Relaxed structures: P21/c Sr2B2O5(100) on Fd-3m Si(110)

1 cell of Sr2B2O5(100) on 3 of Si(110), with [010] along [001]; the film is strained by +1.8% and −2.6% in the plane and +0.5% along its normal. The learned potential PET-MAD placed the film on the substrate, for up to three pairs of terminations. DFT then relaxed up to 6 Å on each side of the interface, with the rest of the substrate held and the rest of the film rigid, and the same atoms of each slab alone.

The interface (24 B, 6 H, 60 O, 72 Si and 24 Sr atoms), relaxed in r2SCAN+rVV10:
186
Lattice="0 5.431 0 -11.5209 0 0 0 0 60.48" pbc="T T F"
H -11.513 2.223 7.379
H -7.673 2.223 7.379
H -3.832 2.223 7.379
H -9.589 4.58 7.379
H -5.749 4.58 7.379
H -1.909 4.58 7.379
Si -9.593 0.02 8.594
Si -5.753 0.02 8.594
Si -1.913 0.02 8.594
Si -11.513 1.355 8.595
Si -7.672 1.355 8.595
Si -3.832 1.355 8.595
Si -11.515 2.723 10.495
Si -7.675 2.723 10.495
Si -3.834 2.723 10.495
Si -9.594 4.077 10.493
Si -5.754 4.077 10.493
Si -1.914 4.077 10.493
Si -9.599 0.004 12.409
Si -5.758 0.004 12.409
Si -1.918 0.004 12.409
Si -11.517 1.359 12.407
Si -7.677 1.359 12.407
Si -3.836 1.359 12.407
Si -7.681 2.716 14.322
Si -3.84 2.716 14.322
Si 0 2.716 14.322
Si -9.601 4.073 14.322
Si -5.76 4.073 14.322
Si -1.92 4.073 14.322
Si -9.601 0 16.242
Si -5.76 0 16.242
Si -1.92 0 16.242
Si -7.681 1.358 16.242
Si -3.84 1.358 16.242
Si 0 1.358 16.242
Si -7.681 2.716 18.162
Si -3.84 2.716 18.162
Si 0 2.716 18.162
Si -9.601 4.073 18.162
Si -5.76 4.073 18.162
Si -1.92 4.073 18.162
Si -9.601 0 20.082
Si -5.76 0 20.082
Si -1.92 0 20.082
Si -7.681 1.358 20.082
Si -3.84 1.358 20.082
Si 0 1.358 20.082
Si -7.681 2.716 22.003
Si -3.84 2.716 22.003
Si 0 2.716 22.003
Si -9.601 4.073 22.003
Si -5.76 4.073 22.003
Si -1.92 4.073 22.003
Si -9.601 0 23.923
Si -5.76 0 23.923
Si -1.92 0 23.923
Si -7.681 1.358 23.923
Si -3.84 1.358 23.923
Si 0 1.358 23.923
Si -3.839 2.732 25.849
Si -0.011 2.702 25.824
Si -9.599 4.057 25.85
Si -5.771 4.087 25.824
Si -7.678 2.705 25.883
Si -1.917 4.083 25.883
Si -5.76 0.06 27.716
Si 0.001 1.297 27.716
Si -3.834 1.39 27.778
Si -9.595 5.397 27.779
Si -7.705 1.396 27.874
Si -1.944 5.392 27.873
Si -11.431 2.958 29.294
Si -5.67 3.822 29.286
Si -7.737 2.931 29.719
Si -1.976 3.855 29.715
Si -3.868 2.441 29.879
Si -9.63 4.343 29.878
O -7.725 2.243 31.3
O -1.968 4.546 31.294
Sr -10.116 1.597 31.841
Sr -4.358 5.182 31.841
B -6.736 1.686 32.116
B -0.978 5.097 32.113
O -6.63 0.391 32.314
O -0.868 0.961 32.313
O -5.978 2.655 32.813
O -0.222 4.125 32.808
B -4.741 2.513 33.511
B -10.509 4.267 33.51
O -9.918 0.026 33.748
O -4.152 1.322 33.749
Sr -1.88 2.492 33.829
O -4.159 3.699 33.849
Sr -7.649 4.286 33.825
O -9.93 3.08 33.851
O -7.355 0.483 35.608
O -1.573 0.871 35.62
Sr -9.649 1.544 35.725
Sr -3.871 5.233 35.722
O -7.373 2.854 35.86
O -1.608 3.93 35.855
B -6.779 1.651 36.01
B -1.005 5.127 36.016
O -5.566 1.458 36.717
O -11.31 5.302 36.719
B -4.614 2.259 37.436
B -10.37 4.502 37.448
O -10.499 3.153 37.533
O -4.698 3.612 37.508
Sr -1.351 2.299 37.711
Sr -7.087 4.496 37.702
O -3.634 1.489 37.968
O -9.372 5.269 37.962
O -7.416 2.576 39.328
O -1.677 4.224 39.331
Sr -9.7 1.77 39.576
Sr -3.962 4.995 39.585
O -6.348 0.453 39.779
O -0.548 0.911 39.755
B -0.677 4.992 39.839
B -6.433 1.805 39.853
O -5.479 2.606 40.57
O -11.254 4.193 40.563
B -4.278 2.405 41.289
B -10.054 4.376 41.287
O -9.427 0.135 41.424
O -3.708 1.196 41.446
Sr -1.412 2.505 41.552
Sr -7.201 4.286 41.559
O -9.523 3.205 41.731
O -3.686 3.563 41.703
O -6.909 0.499 43.332
O -1.073 0.863 43.307
Sr -9.182 1.56 43.479
Sr -3.393 5.208 43.473
O -6.887 2.865 43.587
O -1.167 3.931 43.606
B -6.316 1.656 43.743
B -0.539 5.121 43.745
O -5.114 1.458 44.461
O -10.857 5.302 44.463
B -4.162 2.259 45.18
B -9.917 4.502 45.192
O -10.046 3.153 45.277
O -4.245 3.612 45.252
Sr -6.634 4.496 45.446
Sr -0.898 2.299 45.456
O -3.182 1.489 45.712
O -8.92 5.269 45.707
O -6.964 2.576 47.072
O -1.224 4.224 47.075
Sr -9.247 1.77 47.32
Sr -3.51 4.995 47.329
O -5.895 0.453 47.523
O -0.096 0.911 47.499
B -5.98 1.805 47.597
B -0.225 4.992 47.583
O -5.026 2.606 48.314
O -10.801 4.193 48.307
B -3.822 2.412 49.035
B -9.595 4.372 49.028
O -9.001 0.139 49.205
O -3.234 1.208 49.199
Sr -0.967 2.512 49.255
Sr -6.742 4.274 49.263
O -9.027 3.199 49.427
O -3.248 3.578 49.442
O -6.29 0.519 50.942
O -0.519 0.845 50.943
Sr -8.663 1.567 51.257
O -6.379 2.861 51.335
O -0.611 3.931 51.328
Sr -2.895 5.222 51.258
B -5.793 1.655 51.489
B -0.026 5.137 51.491
O -4.736 1.407 52.41
O -10.498 5.385 52.421
B -3.63 2.272 52.86
O -9.575 3.194 52.915
O -3.818 3.599 52.919
B -9.388 4.522 52.866
Sr -0.255 2.223 52.987
Sr -6.015 4.577 52.986
O -2.517 1.565 53.095
O -8.277 5.231 53.106

The strained slab of P21/c Sr2B2O5(100) alone (24 B, 60 O and 24 Sr atoms), relaxed in r2SCAN+rVV10:
108
Lattice="0 5.431 0 -11.5209 0 0 0 0 34.56" pbc="T T F"
O -8.062 2.496 6.675
O -2.301 4.272 6.674
Sr -10.322 1.854 6.8
Sr -4.561 4.916 6.8
O -6.757 0.461 6.886
O -0.998 0.877 6.886
B -6.953 1.789 6.938
B -1.193 4.98 6.936
O -5.855 2.656 7.398
O -0.094 4.112 7.395
B -4.788 2.408 8.303
B -10.552 4.362 8.303
O -9.966 0.139 8.458
O -4.2 1.201 8.458
Sr -1.921 2.502 8.537
Sr -7.686 4.267 8.536
O -10.054 3.221 8.849
O -4.289 3.549 8.848
O -7.329 0.477 10.345
O -1.548 0.869 10.357
Sr -9.619 1.549 10.535
Sr -3.841 5.221 10.531
O -7.35 2.849 10.595
O -1.585 3.927 10.588
B -6.759 1.646 10.755
B -0.984 5.124 10.76
O -5.554 1.454 11.477
O -11.297 5.298 11.48
B -4.602 2.255 12.197
B -10.357 4.498 12.208
O -10.486 3.149 12.293
O -4.685 3.608 12.269
Sr -1.338 2.295 12.472
Sr -7.074 4.492 12.463
O -3.621 1.485 12.728
O -9.359 5.265 12.723
O -7.404 2.572 14.088
O -1.664 4.22 14.092
Sr -9.687 1.766 14.336
Sr -3.95 4.991 14.345
O -6.335 0.449 14.54
O -0.536 0.907 14.516
B -6.42 1.801 14.613
B -0.664 4.989 14.6
O -5.466 2.602 15.33
O -11.241 4.189 15.324
B -10.041 4.372 16.047
B -4.265 2.401 16.05
O -9.414 0.131 16.184
O -3.696 1.192 16.207
Sr -1.399 2.501 16.312
Sr -7.188 4.282 16.319
O -9.511 3.201 16.492
O -3.673 3.559 16.463
O -6.896 0.495 18.093
O -1.061 0.859 18.068
Sr -9.17 1.556 18.24
Sr -3.381 5.204 18.233
O -6.875 2.861 18.348
O -1.154 3.928 18.367
B -6.303 1.652 18.504
B -0.527 5.117 18.505
O -5.101 1.454 19.222
O -10.845 5.298 19.224
B -4.149 2.255 19.941
O -10.034 3.149 20.037
O -4.233 3.608 20.013
B -9.905 4.498 19.953
Sr -0.885 2.295 20.216
Sr -6.622 4.492 20.207
O -3.169 1.485 20.473
O -8.907 5.265 20.467
O -6.951 2.572 21.832
O -1.211 4.22 21.836
Sr -9.235 1.766 22.081
Sr -3.497 4.991 22.089
O -5.883 0.449 22.284
O -0.083 0.907 22.26
B -0.212 4.989 22.344
B -5.968 1.801 22.358
O -5.014 2.602 23.074
O -10.789 4.189 23.068
B -3.809 2.408 23.796
B -9.582 4.368 23.789
O -8.988 0.135 23.966
O -3.222 1.204 23.96
Sr -0.955 2.508 24.015
Sr -6.729 4.27 24.024
O -9.014 3.195 24.188
O -3.235 3.574 24.203
O -6.278 0.515 25.703
O -0.506 0.841 25.703
Sr -8.65 1.563 26.017
Sr -2.882 5.218 26.018
O -6.367 2.858 26.095
O -0.598 3.927 26.088
B -5.78 1.651 26.25
B -0.014 5.134 26.252
O -4.723 1.403 27.171
O -10.486 5.381 27.182
B -3.618 2.268 27.621
B -9.376 4.519 27.627
Sr -0.242 2.219 27.748
O -9.562 3.19 27.676
O -3.805 3.595 27.679
Sr -6.003 4.573 27.747
O -2.505 1.561 27.856
O -8.265 5.227 27.867
